Relaxed structures from a DFT study of a vacancy of O in SnO (P4/nmm)

They can include metastable forms, forms that only their symmetry keeps from distorting, and reference structures, such as a clean host or a free molecule. Many lattices were held, and may come from another functional. Learned potentials proposed many of the starting structures, and made any amorphous part.

A supercell with the defect (59 O and 60 Sn atoms), relaxed in r2SCAN:
119
Lattice="-3.8079 -7.6159 9.8774 7.6159 3.8079 9.8774 -7.6159 11.4238 0" pbc="T T T"
Sn -2.868 4.75 1.167
Sn -6.648 8.625 1.158
Sn -0.956 -0.937 3.803
Sn -4.779 2.849 3.788
Sn -0.952 2.83 3.783
Sn -0.958 6.645 3.777
Sn -4.769 6.675 3.786
Sn -4.731 10.491 3.807
O -2.876 -0.946 4.937
O 0.972 -0.933 4.942
O -2.867 2.843 4.933
O 0.949 2.841 4.939
O -0.958 4.741 4.929
O -4.783 4.755 4.938
O -2.866 6.651 4.937
O -0.951 8.544 4.934
O -4.742 8.581 4.939
O -0.941 -2.829 4.964
O -0.959 0.947 4.965
O -4.793 0.956 4.961
O 2.887 0.967 4.979
O -6.656 6.686 4.954
O -2.827 10.483 4.96
Sn -2.867 -2.844 6.096
Sn -2.875 0.953 6.105
Sn 0.959 0.953 6.113
Sn -2.865 4.748 6.086
Sn 0.95 4.744 6.088
Sn -6.685 4.764 6.088
Sn -6.648 8.588 6.106
Sn -2.842 8.56 6.097
Sn -2.809 12.395 6.099
Sn -4.773 -0.964 8.73
Sn -0.957 -0.962 8.729
Sn -4.776 2.846 8.709
Sn -0.962 2.843 8.714
Sn -8.633 2.866 8.738
Sn 2.86 2.854 8.707
Sn -8.57 6.685 8.735
Sn -4.749 6.673 8.717
Sn -0.955 6.66 8.724
Sn 2.851 6.656 8.726
Sn -4.744 10.484 8.718
Sn -0.924 10.476 8.736
Sn -0.874 14.296 8.732
O 4.777 2.858 9.835
O -2.857 -4.764 9.898
O -4.773 -2.859 9.895
O -0.948 -2.853 9.904
O -6.682 -0.958 9.887
O -2.866 -0.965 9.88
O 0.961 -0.952 9.867
O -4.77 0.943 9.873
O -0.959 0.94 9.873
O -8.57 0.95 9.871
O 2.859 0.959 9.874
O -2.865 2.84 9.868
O 0.943 2.847 9.863
O -6.675 2.856 9.859
O -0.963 4.747 9.867
O 2.848 4.745 9.872
O -8.542 4.789 9.879
O -4.754 4.755 9.853
O 6.659 4.766 9.886
O -6.64 6.68 9.874
O -2.855 6.665 9.888
O 0.944 6.652 9.88
O 4.753 6.654 9.885
O -4.736 8.587 9.867
O -0.947 8.566 9.878
O 2.846 8.551 9.886
O -2.832 10.496 9.875
O 0.957 10.477 9.927
O -0.925 12.394 9.882
Sn -2.847 -6.727 11.018
Sn -2.86 -2.868 11.05
Sn 0.973 -2.849 11.032
Sn -2.862 0.942 11.027
Sn -6.664 0.962 11.027
Sn 0.951 0.95 11.023
Sn 4.765 0.979 11.021
Sn -2.859 4.747 11.021
Sn 0.942 4.745 11.024
Sn 4.749 4.741 11.026
Sn -6.643 4.758 11.02
Sn -2.846 8.58 11.03
Sn 0.948 8.559 11.048
Sn -4.734 6.674 13.645
Sn -0.958 6.672 13.642
Sn -0.946 -4.777 13.666
Sn -0.945 -0.976 13.661
Sn 2.851 -0.937 13.654
Sn -4.748 2.843 13.659
Sn -0.954 2.839 13.657
Sn 2.83 2.864 13.672
Sn -0.933 10.519 13.654
O -0.941 -2.884 14.824
O -2.853 -0.978 14.802
O 0.953 -0.969 14.823
O 4.77 -0.918 14.793
O -0.951 0.929 14.809
O 2.836 0.955 14.821
O -2.854 2.835 14.822
O 0.93 2.856 14.835
O -4.731 4.765 14.791
O -0.965 4.754 14.789
O -6.632 6.666 14.797
O -2.838 6.682 14.821
O 0.924 6.666 14.814
O -4.74 8.583 14.803
O -0.945 8.603 14.774
Sn -2.84 8.599 15.947
Sn 0.977 -2.872 15.97
Sn -2.853 0.927 15.966
Sn 0.941 0.942 15.978
Sn -2.845 4.754 15.958
Sn 0.914 4.77 15.98
Sn 2.861 -0.944 18.614
Sn -0.968 2.841 18.614
